Relaxed point defects in TiO2 (Pbca)

Each is one defect in a periodic cell, named by the atoms that it adds and removes. Nearby atoms may have rearranged, and its site needn't be the most stable one. Unless it was free, the lattice is the bulk crystal's, which may come from another functional.

One interstitial As atom (AsO64Ti32, charge +1), loosely relaxed in r2SCAN:
97
Lattice="0 9.1885 -5.4542 0 -9.1885 -5.4542 -10.2708 0 -5.4542" pbc="T T T"
O -8.615 0.096 -14.438
Ti -8.411 -1.165 -13.097
O -10.083 -2.121 -13.01
O -7.89 2.487 -13.006
Ti -9.568 3.392 -12.88
O -6.761 -0.083 -12.793
O -9.331 -0.102 -11.733
O -4.198 -0.053 -11.696
O -8.627 4.535 -11.706
O -8.8 -4.807 -11.571
O -7.514 -2.127 -11.533
O -5.301 2.505 -11.5
Ti -5.814 -1.121 -11.432
Ti -6.964 3.435 -11.395
As -9.967 -5.665 -10.435
Ti -3.28 -3.368 -10.364
Ti -9.532 1.137 -10.368
Ti -9.512 -8.026 -10.316
O -7.727 -7.14 -10.322
Ti -8.327 -3.217 -10.294
O -10.101 -2.493 -10.269
O -4.955 -2.442 -10.29
Ti -4.402 1.241 -10.337
O -7.89 2.14 -10.297
O -2.725 2.148 -10.296
Ti -8.396 5.831 -10.34
O -10.086 6.737 -10.29
O -6.794 -4.455 -10.093
O -6.08 0.124 -10.076
O -0.936 0.112 -10.073
O -6.755 4.707 -10.067
O -9.397 -4.542 -9.002
O -4.215 -4.479 -9.004
O -8.644 0.12 -8.981
O -3.521 0.112 -8.984
O -9.321 4.718 -9.021
O -4.233 4.721 -8.98
O -5.307 -7.049 -8.784
O -2.386 -2.459 -8.776
O -7.529 -2.446 -8.777
O -5.311 2.151 -8.781
O -7.527 6.734 -8.784
Ti -6.967 -7.966 -8.694
Ti -5.812 -3.406 -8.688
Ti -0.701 -3.391 -8.699
Ti -6.975 1.196 -8.705
Ti -1.867 1.189 -8.688
O -0.189 2.086 -8.658
Ti -5.837 5.819 -8.684
Ti -9.574 3.307 -7.825
Ti -4.442 -5.775 -7.659
Ti -4.411 3.444 -7.651
O -2.772 -6.689 -7.602
O -10.086 -2.103 -7.556
O -4.953 -2.115 -7.557
Ti -3.274 -1.174 -7.646
Ti -8.421 -1.125 -7.564
O -7.857 2.529 -7.585
O -2.762 2.503 -7.574
Ti -3.289 8.044 -7.611
O -4.953 7.101 -7.549
O -6.094 -4.678 -7.363
O -0.909 -4.695 -7.378
O -6.756 -0.059 -7.346
O -1.633 -0.089 -7.343
O -6.104 4.531 -7.33
O -0.946 4.54 -7.3
O -0.214 -6.983 -6.438
O -3.528 -4.642 -6.306
O -9.305 -0.126 -6.253
O -4.186 -0.085 -6.265
O -3.52 4.526 -6.256
O -7.508 -2.111 -6.061
O -2.39 -2.108 -6.057
O -5.285 2.492 -6.052
Ti -1.908 -5.733 -6.042
Ti -5.833 -1.175 -5.959
Ti -0.719 -1.197 -5.973
O -0.203 2.468 -6.048
Ti -6.914 3.405 -5.978
Ti -1.9 3.438 -5.951
O -2.388 7.094 -6.045
Ti -0.712 8.024 -5.957
Ti -3.302 -3.38 -4.939
Ti -4.412 1.173 -4.919
O -2.747 2.119 -4.853
O -4.995 -2.442 -4.806
O -6.038 0.083 -4.605
O -0.933 0.066 -4.618
O -1.642 4.707 -4.616
O -1.798 -4.394 -4.494
O -3.504 0.132 -3.521
O -0.221 2.177 -3.521
O -2.423 -2.375 -3.302
Ti -0.813 -3.326 -3.163
Ti -1.865 1.179 -3.249
O -1.622 -0.073 -1.896

One interstitial As atom (AsO64Ti32, charge +3), loosely relaxed in r2SCAN:
97
Lattice="0 9.1885 -5.4542 0 -9.1885 -5.4542 -10.2708 0 -5.4542" pbc="T T T"
O -8.697 0.072 -14.439
Ti -8.405 -1.189 -13.147
Ti -9.629 3.413 -13.093
O -10.063 -2.141 -12.978
O -7.953 2.488 -13.035
O -6.827 0.022 -12.806
O -8.732 -4.818 -11.689
O -7.179 -2.252 -11.701
O -4.19 -0.022 -11.722
O -8.722 4.495 -11.738
Ti -5.669 -3.526 -11.587
O -9.285 -0.181 -11.647
Ti -5.867 -0.848 -11.511
O -5.365 2.484 -11.508
Ti -7.067 3.343 -11.478
Ti -9.692 -8.048 -10.367
Ti -8.501 5.785 -10.419
O -7.983 -7.067 -10.253
O -6.625 -4.479 -10.257
As -8.611 -3.474 -10.327
Ti -9.585 1.118 -10.331
Ti -4.413 1.286 -10.318
O -7.933 2.112 -10.299
O -10.143 6.726 -10.28
Ti -3.155 -3.347 -10.225
O -4.936 -2.392 -10.247
O -2.779 2.168 -10.242
O -1.023 0.098 -10.074
O -6.822 4.677 -10.148
O -6.104 0.151 -10.042
O -9.417 -4.509 -9.011
O -8.68 0.086 -8.975
O -3.552 0.143 -8.955
O -9.363 4.701 -8.99
O -4.248 4.699 -9.021
Ti -5.895 5.794 -9.011
O -4.205 -4.436 -8.92
O -7.545 6.736 -8.855
Ti -7.042 -7.938 -8.763
O -5.383 -7.018 -8.809
O -0.236 2.119 -8.762
O -5.362 2.161 -8.795
Ti -0.675 -3.366 -8.662
O -7.513 -2.47 -8.678
O -2.359 -2.421 -8.741
Ti -7.047 1.177 -8.717
Ti -1.888 1.19 -8.671
Ti -5.856 -3.353 -8.569
Ti -9.663 3.416 -7.654
Ti -4.452 3.399 -7.686
Ti -3.298 8.022 -7.664
Ti -4.448 -5.761 -7.64
Ti -8.448 -1.225 -7.624
Ti -3.306 -1.118 -7.581
O -7.966 2.434 -7.592
O -2.795 -6.722 -7.548
O -10.128 -2.143 -7.541
O -4.968 -2.088 -7.518
O -2.804 2.539 -7.504
O -6.211 4.478 -7.47
O -4.972 6.984 -7.497
O -6.142 -4.698 -7.362
O -0.991 -4.68 -7.358
O -6.803 -0.065 -7.341
O -1.642 -0.066 -7.336
O -1.037 4.491 -7.329
O -3.558 -4.683 -6.262
O -9.384 -0.1 -6.245
O -4.229 -0.053 -6.249
O -3.895 4.694 -6.195
O -0.268 -6.752 -6.056
O -2.431 -2.098 -6.057
O -5.401 2.455 -6.115
Ti -1.894 -5.775 -5.987
O -7.561 -2.099 -6.033
Ti -0.728 -1.19 -5.96
Ti -5.915 -1.099 -5.997
O -0.24 2.457 -6.045
Ti -7.175 3.208 -6.039
Ti -1.827 3.36 -5.962
O -2.422 7.072 -6.046
Ti -0.764 7.999 -5.996
Ti -3.264 -3.416 -4.948
O -4.972 -2.422 -4.859
Ti -4.472 1.244 -4.916
O -0.017 -2.492 -4.799
O -2.81 2.157 -4.819
O -1.687 -4.502 -4.62
O -6.13 0.129 -4.62
O -0.993 0.113 -4.647
O -1.67 4.698 -4.641
O -3.578 0.107 -3.529
O -2.453 -2.468 -3.318
Ti -1.906 1.194 -3.254
O -0.235 2.108 -3.333
Ti -0.811 -3.389 -3.205
O -1.663 -0.115 -1.924

One interstitial As atom (AsO64Ti32, charge +5), loosely relaxed in r2SCAN:
97
Lattice="0 9.1885 -5.4542 0 -9.1885 -5.4542 -10.2708 0 -5.4542" pbc="T T T"
O -8.675 0.054 -14.482
Ti -9.646 3.368 -13.151
Ti -8.438 -1.186 -13.105
O -7.937 2.423 -13.073
O -10.072 -2.12 -13.032
O -6.758 -0.144 -12.858
O -4.2 -0.157 -11.793
O -8.667 -4.712 -11.714
O -9.29 -0.096 -11.726
O -8.597 4.495 -11.677
O -7.531 -2.174 -11.572
Ti -7.168 3.339 -11.628
Ti -5.904 -1.282 -11.493
O -5.272 2.421 -11.488
Ti -9.577 -8.025 -10.379
Ti -8.415 -3.416 -10.358
Ti -4.405 0.86 -10.359
Ti -9.55 1.22 -10.362
Ti -8.54 5.881 -10.379
O -7.903 -7.093 -10.316
Ti -3.243 -3.317 -10.347
O -10.057 -2.455 -10.293
O -4.952 -2.477 -10.3
O -7.871 2.112 -10.327
O -10.098 6.766 -10.302
O -3.06 2.375 -10.217
As -4.665 3.518 -10.201
O -6.242 4.424 -10.183
O -6.754 -4.505 -10.106
O -6.06 0.049 -10.09
O -1.031 0.181 -10.149
O -9.321 -4.501 -8.991
O -4.141 -4.486 -8.997
O -8.617 0.127 -8.982
O -3.462 0.06 -8.993
O -4.067 4.613 -8.952
O -9.312 4.708 -9.007
O -5.248 2.297 -8.94
O -7.501 6.612 -8.866
Ti -7.003 -8.091 -8.801
O -5.334 -7.109 -8.807
O -7.512 -2.47 -8.804
O -2.37 -2.446 -8.803
O -0.216 2.134 -8.812
Ti -5.859 -3.428 -8.732
Ti -0.715 -3.393 -8.685
Ti -7.043 1.159 -8.704
Ti -5.846 5.804 -8.661
Ti -1.87 1.193 -8.607
Ti -4.441 -5.821 -7.815
Ti -9.537 3.424 -7.67
Ti -3.251 8.002 -7.668
O -4.924 -2.163 -7.55
O -10.074 -2.116 -7.575
Ti -8.409 -1.208 -7.636
Ti -3.276 -1.226 -7.608
O -7.89 2.481 -7.601
O -4.937 7.007 -7.559
O -2.734 -6.676 -7.527
O -6.076 -4.783 -7.453
O -2.757 2.443 -7.477
O -0.985 -4.667 -7.356
O -6.716 -0.092 -7.38
O -0.941 4.49 -7.367
O -1.595 -0.071 -7.348
Ti -4.406 3.39 -7.314
O -6.053 4.482 -7.343
O -9.334 -0.088 -6.275
O -4.164 -0.128 -6.271
O -3.477 4.528 -6.223
O -0.212 -6.704 -6.063
O -7.513 -2.139 -6.078
O -2.323 -2.14 -6.133
O -5.351 2.405 -6.054
O -0.162 2.479 -6.064
O -2.383 7.08 -6.088
Ti -1.78 -5.754 -6.009
O -3.77 -4.752 -6.037
Ti -5.835 -1.242 -6.006
Ti -0.619 -1.137 -5.958
Ti -7.057 3.414 -5.976
Ti -0.75 8.092 -6.025
Ti -1.804 3.431 -5.916
Ti -3.145 -3.189 -4.895
Ti -4.386 1.1 -4.898
O -4.896 -2.456 -4.783
O -2.76 2.153 -4.798
O -1.612 -4.434 -4.685
O -6.07 0.055 -4.654
O -0.923 0.116 -4.636
O -1.588 4.725 -4.623
O -3.495 0.084 -3.558
Ti -0.652 -3.423 -3.252
O -2.352 -2.45 -3.348
Ti -1.853 1.252 -3.263
O -0.177 2.144 -3.344
O -1.639 -0.084 -1.933

One interstitial As atom (AsO64Ti32, charge +2, atomic moments summing to 0.9 μB), loosely relaxed in r2SCAN:
97
Lattice="0 9.1885 -5.4542 0 -9.1885 -5.4542 -10.2708 0 -5.4542" pbc="T T T"
O -8.617 0.081 -14.434
Ti -8.41 -1.183 -13.081
O -10.076 -2.134 -13.002
O -7.898 2.477 -12.983
Ti -9.563 3.4 -12.88
O -6.758 -0.067 -12.793
O -9.318 -0.115 -11.715
O -4.188 -0.05 -11.692
O -8.633 4.528 -11.691
O -8.788 -4.772 -11.555
O -7.492 -2.114 -11.537
O -5.308 2.502 -11.501
Ti -5.792 -1.122 -11.421
Ti -6.971 3.434 -11.386
Ti -9.516 -8.169 -10.365
As -10.015 -5.564 -10.387
Ti -9.536 1.139 -10.365
O -7.909 -7.017 -10.276
Ti -3.278 -3.385 -10.345
Ti -8.304 -3.209 -10.314
O -10.09 -2.495 -10.265
O -4.939 -2.437 -10.286
Ti -4.411 1.246 -10.332
O -7.896 2.141 -10.28
O -2.723 2.139 -10.31
Ti -8.393 5.834 -10.34
O -10.095 6.717 -10.289
O -6.771 -4.435 -10.097
O -6.072 0.128 -10.069
O -0.92 0.089 -10.076
O -6.749 4.713 -10.066
O -9.341 -4.524 -8.983
O -4.212 -4.482 -8.997
O -8.65 0.114 -8.976
O -3.493 0.13 -8.982
O -9.305 4.714 -9.006
O -4.224 4.727 -8.978
O -5.337 -7.042 -8.794
O -2.377 -2.465 -8.773
O -7.508 -2.439 -8.778
O -5.309 2.152 -8.778
O -0.154 2.203 -8.833
O -7.525 6.739 -8.779
Ti -6.996 -7.972 -8.668
Ti -5.799 -3.402 -8.682
Ti -0.697 -3.417 -8.697
Ti -6.975 1.202 -8.702
Ti -1.872 1.195 -8.693
Ti -5.841 5.817 -8.681
Ti -9.552 3.307 -7.815
Ti -4.471 -5.79 -7.665
O -2.785 -6.697 -7.614
O -10.093 -2.107 -7.554
O -4.942 -2.104 -7.559
Ti -8.393 -1.16 -7.611
Ti -3.264 -1.175 -7.639
O -7.839 2.531 -7.574
O -2.752 2.506 -7.59
Ti -4.421 3.454 -7.644
Ti -3.306 8.063 -7.614
O -4.957 7.109 -7.547
O -6.099 -4.68 -7.363
O -0.894 -4.732 -7.365
O -6.762 -0.074 -7.355
O -1.603 -0.076 -7.359
O -6.099 4.54 -7.329
O -0.938 4.539 -7.306
O -0.084 -6.972 -6.314
O -3.541 -4.642 -6.297
O -4.186 -0.081 -6.266
O -3.516 4.515 -6.25
O -9.284 -0.19 -6.246
Ti -1.983 -5.745 -6.083
O -7.495 -2.125 -6.067
O -2.385 -2.101 -6.061
O -0.213 2.436 -6.077
O -5.309 2.492 -6.052
O -2.396 7.075 -6.055
Ti -5.837 -1.169 -5.959
Ti -0.708 -1.208 -5.978
Ti -6.93 3.417 -5.962
Ti -1.901 3.432 -5.96
Ti -0.741 7.97 -5.982
Ti -3.3 -3.367 -4.921
Ti -4.434 1.182 -4.931
O -2.76 2.115 -4.864
O -4.981 -2.427 -4.806
O -6.099 0.133 -4.643
O -0.942 0.069 -4.622
O -1.634 4.692 -4.611
O -1.767 -4.397 -4.505
O -3.533 0.127 -3.527
O -0.22 2.152 -3.468
O -2.428 -2.374 -3.31
Ti -1.877 1.157 -3.286
Ti -0.826 -3.318 -3.164
O -1.623 -0.072 -1.9

One interstitial As atom (AsO64Ti32, charge +4, atomic moments summing to 0.9 μB), loosely relaxed in r2SCAN:
97
Lattice="0 9.1885 -5.4542 0 -9.1885 -5.4542 -10.2708 0 -5.4542" pbc="T T T"
O -8.701 0.08 -14.444
Ti -8.438 -1.193 -13.142
Ti -9.602 3.431 -13.133
O -10.088 -2.129 -12.986
O -7.944 2.464 -13.021
O -6.825 -0.066 -12.808
O -8.695 -4.716 -11.666
O -9.319 -0.117 -11.686
O -4.262 -0.08 -11.722
O -8.725 4.482 -11.738
Ti -5.451 -3.658 -11.591
O -7.432 -2.279 -11.554
O -5.363 2.474 -11.516
Ti -7.069 3.333 -11.47
Ti -5.93 -0.943 -11.439
Ti -9.679 -8.04 -10.369
Ti -9.606 1.163 -10.358
Ti -8.493 5.775 -10.439
O -6.689 -4.429 -10.254
As -8.415 -3.409 -10.341
O -10.03 -2.488 -10.297
O -4.97 -2.397 -10.253
Ti -4.416 1.23 -10.348
O -7.945 2.122 -10.289
O -2.793 2.157 -10.255
O -10.135 6.724 -10.292
O -7.98 -7.062 -10.24
Ti -3.099 -3.272 -10.127
O -1.011 0.095 -10.079
O -6.827 4.678 -10.148
O -6.135 0.14 -10.037
O -9.331 -4.482 -9.035
O -8.697 0.097 -8.985
O -3.549 0.128 -8.954
O -9.354 4.701 -8.981
O -4.244 4.692 -9.024
Ti -5.919 5.793 -8.989
O -4.252 -4.416 -8.934
O -7.595 -2.505 -8.854
O -7.552 6.743 -8.858
O -5.386 -7.02 -8.803
O -5.38 2.134 -8.821
O -0.235 2.128 -8.776
Ti -7.051 -7.97 -8.738
Ti -0.629 -3.389 -8.654
O -2.344 -2.407 -8.695
Ti -7.089 1.171 -8.708
Ti -1.876 1.181 -8.693
Ti -5.847 -3.353 -8.545
Ti -4.466 3.332 -7.761
Ti -3.283 8.035 -7.672
O -2.803 -6.712 -7.554
Ti -4.455 -5.768 -7.62
O -10.143 -2.126 -7.561
Ti -8.486 -1.206 -7.641
O -7.985 2.443 -7.569
Ti -9.665 3.425 -7.618
O -4.976 -2.082 -7.511
Ti -3.306 -1.071 -7.516
O -2.796 2.538 -7.521
O -6.207 4.468 -7.468
O -6.159 -4.691 -7.355
O -0.995 -4.68 -7.355
O -6.82 -0.082 -7.355
O -1.009 4.51 -7.37
O -5.06 6.911 -7.438
O -1.638 -0.055 -7.319
O -3.559 -4.674 -6.259
O -9.385 -0.101 -6.265
O -4.25 -0.04 -6.242
O -3.838 4.652 -6.195
O -0.255 -6.728 -6.052
O -7.559 -2.139 -6.109
O -5.401 2.479 -6.107
O -0.257 2.482 -6.051
Ti -1.908 -5.773 -5.985
O -2.402 -2.085 -6.023
Ti -0.698 -1.19 -5.954
Ti -5.931 -1.106 -5.985
Ti -7.184 3.215 -6.026
Ti -1.843 3.392 -5.994
O -2.435 7.082 -6.023
Ti -0.763 7.983 -5.996
Ti -3.267 -3.405 -4.922
Ti -4.49 1.276 -4.896
O -4.975 -2.411 -4.832
O -2.806 2.16 -4.827
O -1.652 -4.471 -4.648
O -6.146 0.134 -4.628
O -0.98 0.093 -4.62
O -1.677 4.721 -4.636
O -3.594 0.103 -3.527
Ti -0.748 -3.408 -3.263
O -2.424 -2.465 -3.314
Ti -1.901 1.209 -3.277
O -0.243 2.13 -3.322
O -1.702 -0.113 -1.917
